Relaxed point defects in MgPd2Cu (I4/mmm)

Each is one defect in a periodic cell, named by the atoms that it adds and removes. Nearby atoms may have rearranged, and its site needn't be the most stable one. Unless it was free, the lattice is the bulk crystal's, which may come from another functional.

One Pd vacancy (Cu18Mg18Pd35), relaxed in r2SCAN:
71
Lattice="-6.4344 -6.4344 -6.1692 -6.4344 6.4344 -6.1692 6.4344 6.4344 -6.1692" pbc="T T T"
Pd -6.434 4.326 -15.456
Pd -4.237 6.382 -15.423
Cu -6.434 2.145 -13.885
Mg -8.591 4.263 -13.905
Mg -4.278 4.263 -13.905
Cu -10.711 2.145 -13.849
Cu -2.158 2.145 -13.849
Cu -2.129 6.413 -13.835
Pd -6.434 4.28 -12.356
Pd -4.303 6.454 -12.38
Pd -2.198 8.579 -12.39
Pd -10.743 0.013 -12.296
Pd -2.126 0.013 -12.296
Pd -8.569 2.145 -12.321
Pd -4.299 2.145 -12.321
Pd -2.126 4.277 -12.296
Pd 0 6.381 -12.287
Pd 0 10.777 -12.287
Mg -8.553 -0.012 -10.772
Mg -4.316 -0.012 -10.772
Cu -6.434 2.145 -10.792
Cu -2.136 2.145 -10.796
Mg -8.553 4.301 -10.772
Mg -4.316 4.301 -10.772
Cu -6.434 6.421 -10.828
Cu -2.166 6.45 -10.841
Mg -4.283 8.579 -10.778
Mg 0 8.579 -10.801
Mg 0 0.214 -10.617
Mg 0 4.075 -10.617
Pd -8.561 -2.163 -9.254
Pd -4.308 -2.163 -9.254
Pd -2.197 -0.052 -9.254
Pd -2.197 4.342 -9.254
Pd 2.197 4.342 -9.254
Pd 0 6.398 -9.287
Pd -4.308 6.453 -9.254
Pd -2.138 8.579 -9.272
Pd 2.138 8.579 -9.272
Pd -6.434 0.007 -9.235
Pd -8.616 2.145 -9.22
Pd -4.253 2.145 -9.22
Pd -6.434 4.282 -9.235
Mg -1.931 2.145 -7.89
Mg 1.931 2.145 -7.89
Mg -6.434 -2.139 -7.729
Cu -4.305 -0.021 -7.666
Cu 0 0.009 -7.712
Mg -6.434 2.145 -7.707
Cu -4.305 4.311 -7.666
Cu 0 4.28 -7.712
Cu 4.305 4.311 -7.666
Mg -6.434 6.428 -7.729
Mg -2.156 6.461 -7.736
Mg 2.156 6.461 -7.736
Pd -6.434 -4.29 -6.209
Pd -2.132 0.019 -6.211
Pd -4.237 2.145 -6.22
Pd -2.132 4.27 -6.211
Pd 2.132 4.27 -6.211
Pd 0 6.444 -6.187
Pd -4.309 -2.158 -6.127
Pd 0 2.145 -6.129
Cu -4.268 0.015 -4.672
Cu -4.268 4.274 -4.672
Cu 0 4.303 -4.659
Cu 4.268 4.274 -4.672
Cu -4.299 -4.29 -4.627
Mg -2.151 2.145 -4.609
Pd -2.127 0.018 -3.085
Pd 0 2.145 -3.085
